Relaxed structures from a DFT study of CH3C(CH)CH adsorbed on Si-terminated Mo3Si(110)

They can include metastable forms and reference structures, such as a clean host or a free molecule. Learned potentials proposed many of the starting structures, and made any amorphous part.

A slab (C4H5Mo48Si24), relaxed in rev-vdW-DF2 with the first 32 atoms held:
81
Lattice="11.9807 0 0 -3.9936 11.2955 0 0 0 25" pbc="T T F"
Si 5.99 0 6
Si 9.984 1.412 6
Si 1.997 2.824 6
Si 5.99 4.236 6
Si -1.997 5.648 6
Si 1.997 7.06 6
Si 5.99 8.472 6
Si -1.997 9.884 6
Mo 0.499 0.706 6.865
Mo 3.494 0.706 6.865
Mo -0.499 3.53 6.865
Mo 8.486 3.53 6.865
Mo 4.493 6.354 6.865
Mo 7.488 6.354 6.865
Mo 0.499 9.178 6.865
Mo 3.494 9.178 6.865
Mo 7.987 0.706 7.729
Mo 5.99 2.118 7.729
Mo 3.994 3.53 7.729
Mo 1.997 4.942 7.729
Mo 0 6.354 7.729
Mo -1.997 7.766 7.729
Mo 7.987 9.178 7.729
Mo 5.99 10.589 7.729
Mo 1.498 2.118 8.594
Mo 10.483 2.118 8.594
Mo 6.489 4.942 8.594
Mo 9.485 4.942 8.594
Mo 2.496 7.766 8.594
Mo 5.491 7.766 8.594
Mo -1.498 10.589 8.594
Mo 1.498 10.589 8.594
Si 0.004 0.02 9.447
Si 3.99 1.392 9.447
Si 7.985 2.823 9.422
Si -0.003 4.225 9.428
Si 3.999 5.66 9.438
Si 7.982 7.047 9.438
Si 0.003 8.483 9.428
Si 3.995 9.885 9.422
Mo 5.435 3.447 10.31
Mo 2.552 3.611 10.319
Mo 1.437 6.263 10.318
Mo -1.436 6.444 10.318
Mo -2.551 9.096 10.319
Mo 6.546 9.26 10.31
Mo 9.425 0.629 10.364
Mo 6.549 0.783 10.364
Mo 10.008 3.549 11.123
Mo 1.972 9.159 11.123
Mo 1.997 0.706 11.168
Mo 0.011 2.136 11.177
Mo 7.99 4.943 11.154
Mo 5.99 6.354 11.152
Mo 3.991 7.764 11.153
Mo -0.01 10.572 11.178
Mo 4.462 2.057 12.105
Mo 7.645 2.319 12.085
Mo 0.455 4.878 12.11
Mo 3.543 5.004 12.104
Mo 8.438 7.703 12.104
Mo -0.454 7.83 12.11
Mo 4.335 10.386 12.084
Mo 7.519 10.651 12.105
Si 6.003 0.061 12.739
Si 9.972 1.35 12.736
Si 2.063 2.889 12.694
Si 5.942 4.177 12.693
Si -1.95 5.709 12.683
Si 1.951 6.998 12.682
Si 6.038 8.53 12.694
Si -2.062 9.819 12.694
C 8.587 1.786 14.048
C 3.393 10.912 14.046
C 7.993 0.697 14.743
H 8.899 2.635 14.673
H 3.082 10.06 14.669
C 8.043 0.66 16.244
H 8.892 0.027 16.558
H 7.132 0.216 16.668
H 8.201 1.659 16.673

A slab (C4H5Mo48Si24), relaxed in rev-vdW-DF2 with the first 32 atoms held:
81
Lattice="11.9807 0 0 -3.9936 11.2955 0 0 0 25" pbc="T T F"
Si 5.99 0 6
Si 9.984 1.412 6
Si 1.997 2.824 6
Si 5.99 4.236 6
Si -1.997 5.648 6
Si 1.997 7.06 6
Si 5.99 8.472 6
Si -1.997 9.884 6
Mo 0.499 0.706 6.865
Mo 3.494 0.706 6.865
Mo -0.499 3.53 6.865
Mo 8.486 3.53 6.865
Mo 4.493 6.354 6.865
Mo 7.488 6.354 6.865
Mo 0.499 9.178 6.865
Mo 3.494 9.178 6.865
Mo 7.987 0.706 7.729
Mo 5.99 2.118 7.729
Mo 3.994 3.53 7.729
Mo 1.997 4.942 7.729
Mo 0 6.354 7.729
Mo -1.997 7.766 7.729
Mo 7.987 9.178 7.729
Mo 5.99 10.589 7.729
Mo 1.498 2.118 8.594
Mo 10.483 2.118 8.594
Mo 6.489 4.942 8.594
Mo 9.485 4.942 8.594
Mo 2.496 7.766 8.594
Mo 5.491 7.766 8.594
Mo -1.498 10.589 8.594
Mo 1.498 10.589 8.594
Si 0.006 0.016 9.441
Si 3.987 1.392 9.435
Si 7.991 2.819 9.439
Si -0.008 4.22 9.434
Si 4.011 5.652 9.44
Si 7.977 7.05 9.429
Si -0.003 8.473 9.422
Si 3.98 9.878 9.442
Mo 9.413 0.642 10.322
Mo 5.471 3.415 10.322
Mo 2.582 3.594 10.318
Mo 1.433 6.262 10.308
Mo -1.444 6.433 10.321
Mo -2.563 9.092 10.321
Mo 6.538 9.274 10.322
Mo 6.54 0.785 10.36
Mo 0.011 2.138 11.149
Mo 1.974 9.144 11.129
Mo -0.049 10.563 11.141
Mo 1.988 0.713 11.173
Mo 9.966 3.528 11.17
Mo 7.986 4.945 11.159
Mo 5.997 6.385 11.154
Mo 3.989 7.768 11.158
Mo 0.458 4.877 12.105
Mo 3.543 5.025 12.087
Mo 8.426 7.703 12.108
Mo -0.466 7.827 12.103
Mo 4.435 10.536 12.091
Mo 7.533 10.681 12.111
Mo 4.474 2.01 12.182
Mo 7.525 2.165 12.306
Si 5.928 4.24 12.641
Si 9.996 1.381 12.688
Si 2.062 2.898 12.704
Si -1.962 5.708 12.69
Si 1.937 6.997 12.682
Si 6.02 8.566 12.695
Si -2.073 9.811 12.698
Si 1.878 11.18 12.681
C 7.128 0.464 13.923
C 5.743 2.516 13.928
C 6.877 1.764 14.463
H 3.891 11.15 14.451
H 5.423 3.278 14.665
H 7.789 3.363 15.6
C 7.636 2.276 15.661
H 8.618 1.79 15.75
H 7.065 2.067 16.582

A slab (C4H5Mo48Si24), relaxed in rev-vdW-DF2 with the first 32 atoms held:
81
Lattice="11.9807 0 0 -3.9936 11.2955 0 0 0 25" pbc="T T F"
Si 5.99 0 6
Si 9.984 1.412 6
Si 1.997 2.824 6
Si 5.99 4.236 6
Si -1.997 5.648 6
Si 1.997 7.06 6
Si 5.99 8.472 6
Si -1.997 9.884 6
Mo 0.499 0.706 6.865
Mo 3.494 0.706 6.865
Mo -0.499 3.53 6.865
Mo 8.486 3.53 6.865
Mo 4.493 6.354 6.865
Mo 7.488 6.354 6.865
Mo 0.499 9.178 6.865
Mo 3.494 9.178 6.865
Mo 7.987 0.706 7.729
Mo 5.99 2.118 7.729
Mo 3.994 3.53 7.729
Mo 1.997 4.942 7.729
Mo 0 6.354 7.729
Mo -1.997 7.766 7.729
Mo 7.987 9.178 7.729
Mo 5.99 10.589 7.729
Mo 1.498 2.118 8.594
Mo 10.483 2.118 8.594
Mo 6.489 4.942 8.594
Mo 9.485 4.942 8.594
Mo 2.496 7.766 8.594
Mo 5.491 7.766 8.594
Mo -1.498 10.589 8.594
Mo 1.498 10.589 8.594
Si 0.005 0.013 9.438
Si 3.989 1.399 9.438
Si 7.99 2.835 9.428
Si 0.002 4.237 9.421
Si 3.997 5.668 9.447
Si 7.983 7.04 9.447
Si -0.002 8.47 9.423
Si 3.991 9.873 9.428
Mo 9.424 0.616 10.318
Mo 6.55 0.796 10.318
Mo 5.436 3.449 10.319
Mo 2.553 3.612 10.31
Mo -2.552 9.096 10.31
Mo 6.545 9.259 10.319
Mo 1.438 6.276 10.363
Mo -1.437 6.431 10.364
Mo 9.959 3.511 11.123
Mo 2.021 9.197 11.123
Mo 1.997 0.706 11.152
Mo -0.003 2.117 11.154
Mo 7.976 4.924 11.178
Mo 5.99 6.354 11.168
Mo 4.003 7.784 11.178
Mo 0.002 10.591 11.154
Mo 4.444 2.056 12.104
Mo 7.532 2.182 12.11
Mo 0.342 4.741 12.086
Mo 3.525 5.003 12.106
Mo 8.455 7.705 12.105
Mo -0.342 7.97 12.083
Mo 4.448 10.525 12.11
Mo 7.536 10.652 12.104
Si 6.037 0.061 12.682
Si 9.938 1.351 12.682
Si 2.045 2.883 12.693
Si 5.924 4.171 12.694
Si -1.986 5.71 12.738
Si 1.983 6.998 12.736
Si 6.056 8.536 12.694
Si -2.045 9.825 12.694
C -0.595 5.275 14.041
C 0.606 7.443 14.053
H -0.909 4.427 14.669
C -0.012 6.37 14.742
H 0.915 8.297 14.673
C -0.05 6.362 16.245
H 0.542 5.511 16.622
H -1.08 6.215 16.605
H 0.356 7.285 16.677

A slab (C4H5Mo48Si24), relaxed in rev-vdW-DF2 with the first 32 atoms held:
81
Lattice="11.9807 0 0 -3.9936 11.2955 0 0 0 25" pbc="T T F"
Si 5.99 0 6
Si 9.984 1.412 6
Si 1.997 2.824 6
Si 5.99 4.236 6
Si -1.997 5.648 6
Si 1.997 7.06 6
Si 5.99 8.472 6
Si -1.997 9.884 6
Mo 0.499 0.706 6.865
Mo 3.494 0.706 6.865
Mo -0.499 3.53 6.865
Mo 8.486 3.53 6.865
Mo 4.493 6.354 6.865
Mo 7.488 6.354 6.865
Mo 0.499 9.178 6.865
Mo 3.494 9.178 6.865
Mo 7.987 0.706 7.729
Mo 5.99 2.118 7.729
Mo 3.994 3.53 7.729
Mo 1.997 4.942 7.729
Mo 0 6.354 7.729
Mo -1.997 7.766 7.729
Mo 7.987 9.178 7.729
Mo 5.99 10.589 7.729
Mo 1.498 2.118 8.594
Mo 10.483 2.118 8.594
Mo 6.489 4.942 8.594
Mo 9.485 4.942 8.594
Mo 2.496 7.766 8.594
Mo 5.491 7.766 8.594
Mo -1.498 10.589 8.594
Mo 1.498 10.589 8.594
Si 0.006 0.014 9.442
Si 3.994 1.406 9.443
Si -0.01 4.22 9.44
Si 4.006 5.659 9.442
Si 7.978 7.053 9.423
Si 0.005 8.478 9.427
Si 3.981 9.866 9.442
Si 7.983 2.818 9.457
Mo 9.41 0.646 10.311
Mo 6.536 0.763 10.33
Mo 5.459 3.463 10.336
Mo 2.562 3.605 10.309
Mo 1.438 6.269 10.318
Mo -1.431 6.438 10.32
Mo -2.557 9.09 10.319
Mo 6.554 9.258 10.316
Mo 8.009 4.964 11.117
Mo -0.011 10.556 11.148
Mo 1.997 0.693 11.165
Mo 0.002 2.111 11.167
Mo 9.988 3.529 11.167
Mo 6.008 6.368 11.163
Mo 3.995 7.756 11.16
Mo 1.978 9.136 11.165
Mo 4.473 2.014 12.09
Mo 0.457 4.869 12.106
Mo 3.537 5.015 12.092
Mo 8.442 7.699 12.109
Mo -0.455 7.818 12.11
Mo 4.448 10.507 12.063
Mo 7.523 10.652 12.11
Mo 7.555 2.272 12.191
Si 9.921 1.346 12.693
Si 2.067 2.878 12.679
Si -1.953 5.703 12.687
Si 1.951 6.967 12.698
Si 6.036 8.54 12.69
Si -2.047 9.815 12.69
Si 2.04 11.201 12.731
Si 5.929 4.3 12.766
C 5.833 1.431 13.775
H 4.791 1.77 14.12
C 6.966 3.564 14.129
C 6.915 2.189 14.431
H 7.718 4.185 14.63
H 7.939 0.506 15.322
C 7.723 1.563 15.537
H 8.672 2.095 15.695
H 7.144 1.601 16.476

A slab (C4H5Mo48Si24), relaxed in rev-vdW-DF2 with the first 32 atoms held:
81
Lattice="11.9807 0 0 -3.9936 11.2955 0 0 0 25" pbc="T T F"
Si 5.99 0 6
Si 9.984 1.412 6
Si 1.997 2.824 6
Si 5.99 4.236 6
Si -1.997 5.648 6
Si 1.997 7.06 6
Si 5.99 8.472 6
Si -1.997 9.884 6
Mo 0.499 0.706 6.865
Mo 3.494 0.706 6.865
Mo -0.499 3.53 6.865
Mo 8.486 3.53 6.865
Mo 4.493 6.354 6.865
Mo 7.488 6.354 6.865
Mo 0.499 9.178 6.865
Mo 3.494 9.178 6.865
Mo 7.987 0.706 7.729
Mo 5.99 2.118 7.729
Mo 3.994 3.53 7.729
Mo 1.997 4.942 7.729
Mo 0 6.354 7.729
Mo -1.997 7.766 7.729
Mo 7.987 9.178 7.729
Mo 5.99 10.589 7.729
Mo 1.498 2.118 8.594
Mo 10.483 2.118 8.594
Mo 6.489 4.942 8.594
Mo 9.485 4.942 8.594
Mo 2.496 7.766 8.594
Mo 5.491 7.766 8.594
Mo -1.498 10.589 8.594
Mo 1.498 10.589 8.594
Si 0.004 0.004 9.43
Si 3.985 1.406 9.436
Si 7.992 2.842 9.438
Si -0.008 4.219 9.438
Si 3.991 5.654 9.441
Si 7.979 7.046 9.437
Si 0.008 8.483 9.439
Si 3.987 9.868 9.438
Mo 9.431 0.613 10.313
Mo 6.534 0.797 10.307
Mo 5.416 3.488 10.334
Mo 2.543 3.595 10.34
Mo 1.45 6.268 10.307
Mo -1.438 6.434 10.322
Mo -2.558 9.091 10.322
Mo 6.548 9.251 10.323
Mo 1.988 0.661 11.15
Mo 2.009 9.189 11.146
Mo 0 2.101 11.159
Mo 9.992 3.524 11.157
Mo 8.012 4.953 11.168
Mo 5.997 6.347 11.178
Mo 3.994 7.738 11.172
Mo 0.008 10.579 11.165
Mo 4.417 2.035 12.103
Mo 7.577 2.191 12.056
Mo 0.45 4.884 12.07
Mo 8.449 7.697 12.116
Mo -0.43 7.839 12.106
Mo 4.447 10.529 12.107
Mo 7.536 10.64 12.111
Mo 3.499 4.968 12.26
Si 6.044 0.083 12.697
Si 9.953 1.332 12.688
Si 1.976 2.725 12.726
Si -1.923 5.717 12.697
Si 1.952 7.047 12.677
Si 6.031 8.527 12.694
Si -2.036 9.794 12.698
Si 6.09 4.205 12.759
C 4.643 3.694 13.814
H 4.609 2.563 14.062
C 2.234 4.033 14.052
C 3.551 4.443 14.432
H 1.394 4.503 14.59
H 4.728 6.059 15.237
C 3.818 5.489 15.478
H 2.975 6.19 15.57
H 3.979 5.006 16.458
